Relaxed surfaces of Cu3Ta7O19 (P63/m)

Miller indices refer to the conventional cell with roughly a = 6.3 Å, c = 20.4 Å. A slab's termination, or an adsorbate's site, needn't be the most stable one. Unless it was free, the lattice is the bulk crystal's, which may come from another functional.

A (10-10) slab (12 Cu, 76 O and 28 Ta atoms), relaxed in r2SCAN with the first 40 atoms held:
116
Lattice="6.2292 0 0 0 20.2127 0 0 0 25.6893" pbc="T T F"
O 2.012 2.54 5.524
O 3.783 17.569 5.721
O 2.022 5.551 6.245
Cu 1.987 0.993 6.44
O 4.213 3.785 6.831
O 2.491 13.123 6.793
Ta 2.226 3.746 6.856
O 6.121 12.948 6.983
O 4.518 7.006 7.06
O 0.303 17.405 7.112
Ta 2.64 7.108 7.22
O 4.477 15.218 7.181
Ta 4.524 17.127 7.21
O 2.493 8.964 7.303
Ta 4.241 13.332 7.465
O 4.121 11.268 7.692
O 2.012 19.941 7.741
O 0.485 3.381 7.774
O 4.638 19.24 7.78
Cu 0.235 19.549 7.782
O 0.827 6.99 8.355
Ta 1.108 13.098 8.442
Ta 4.971 3.394 8.515
O 1.081 15.067 8.484
O 2.843 3.288 8.709
O 1.46 11.162 8.731
O 3.025 17.224 8.651
O 4.711 1.441 8.798
Ta 3.171 10.158 8.77
Ta 1.083 16.82 8.765
Ta 3.479 0.002 8.895
O 3.161 6.63 8.947
Ta 5.24 6.968 8.969
Cu 6.208 10.067 9.04
O 3.078 13.509 8.983
O 4.743 8.889 9.076
O 5.136 5.053 9.301
O 5.462 13.225 9.359
O 5.462 17.094 9.359
Cu 0.117 0.843 9.802
O 2.133 1.074 10.19
O 2.155 8.915 10.22
O 3.735 11.253 10.423
O 0.022 2.893 10.464
O 3.792 19.127 10.457
O 1.869 5.057 10.602
O 1.691 17.247 10.617
Ta 2.097 3.165 10.688
Ta 2.045 6.97 10.656
O 6.227 7.203 10.71
O 1.642 13.107 10.692
Ta 3.933 17.055 10.668
Ta 3.856 13.235 10.798
O 3.782 15.216 10.789
O 3.877 3.033 11.295
O 3.865 7.031 11.31
Cu 4.532 10.043 11.565
Cu 1.513 10.056 11.569
Cu 1.602 20.207 11.653
Cu 4.742 20.171 11.654
O 5.509 17.288 11.809
O 5.444 13.221 11.953
O 1.439 2.888 12.437
Ta 5.55 3.024 12.382
O 5.58 5.017 12.405
Ta 5.423 6.84 12.545
Ta 1.025 13.378 12.48
O 1.208 15.255 12.543
Ta 1.053 17.195 12.473
O 1.455 7.053 12.574
O 3.121 17.328 12.568
O 5.507 8.96 12.702
O 3.067 13.113 12.725
O 5.567 1.074 12.862
O 0.95 11.211 12.958
O 1.026 19.081 13.043
Cu 2.901 11.017 13.437
O 3.881 6.835 13.797
O 4.29 15.286 13.932
O 3.903 3.068 14.036
O 0.044 3.303 14.191
Ta 5.815 10.105 14.196
O 0.033 16.873 14.214
O 4.615 19.03 14.174
Cu 3.152 20.197 14.188
O 4.611 11.579 14.319
O 0.286 13.448 14.396
Ta 4.071 17.13 14.382
Ta 2.054 6.669 14.452
Ta 6.201 0.035 14.576
O 1.674 1.053 14.578
O 0.078 7.064 14.567
Ta 4.321 13.55 14.629
O 2.009 4.901 14.669
Ta 1.987 2.965 15.01
O 2.385 17.152 15.138
O 4.664 9.102 15.334
Cu 2.842 9.415 15.355
O 1.045 9.735 15.35
O 2.637 13.565 15.439
O 5.265 1.161 15.63
Ta 5.047 3.239 15.714
O 4.886 5.112 16.045
Ta 4.832 7.033 15.992
Ta 0.532 17.184 15.986
O 0.608 19.07 16.004
O 2.815 7.263 16.095
O 4.884 17.072 16.198
Ta 0.852 13.801 16.29
O 5.113 13.821 16.324
O 3.259 2.862 16.421
O 0.655 3.073 16.43
Cu 1.091 11.015 16.637
O 1.037 15.586 16.949
O 5.587 7.493 17.467
O 1.08 12.54 17.575
